Relaxed crystal structures

PdPbSb (F-43m), relaxed in r2SCAN:
{"group": "F-43m", "cell": {"a": 6.675}, "sites": [["Pb", "4a", 0, 0, 0], ["Sb", "4b", 0.5, 0.5, 0.5], ["Pd", "4c", 0.25, 0.25, 0.25]]}

Pd3Bi5Sb (P31m), relaxed in r2SCAN:
{"group": "P31m", "cell": {"a": 6.643, "c": 6.019}, "sites": [["Pd", "3c", 0.2624, 0, 0.363], ["Sb", "1a", 0, 0, 0.0335], ["Bi", "2b", "1/3", "2/3", 0.1434], ["Bi", "3c", 0.613, 0, 0.643]]}

Pd2BiSb (P-6m2), relaxed in r2SCAN:
{"group": "P-6m2", "cell": {"a": 3.949, "c": 6.69}, "sites": [["Pd", "2g", 0, 0, 0.2173], ["Sb", "1c", "1/3", "2/3", 0], ["Bi", "1d", "1/3", "2/3", 0.5]]}

Pd2Bi2Sb (R3m), relaxed in r2SCAN:
{"group": "R3m", "cell": {"a": 4.114, "c": 25.432}, "sites": [["Bi", "3a", 0, 0, 0], ["Pd", "3a", 0, 0, 0.7256], ["Pd", "3a", 0, 0, 0.6076], ["Sb", "3a", 0, 0, 0.4428], ["Bi", "3a", 0, 0, 0.2159]]}
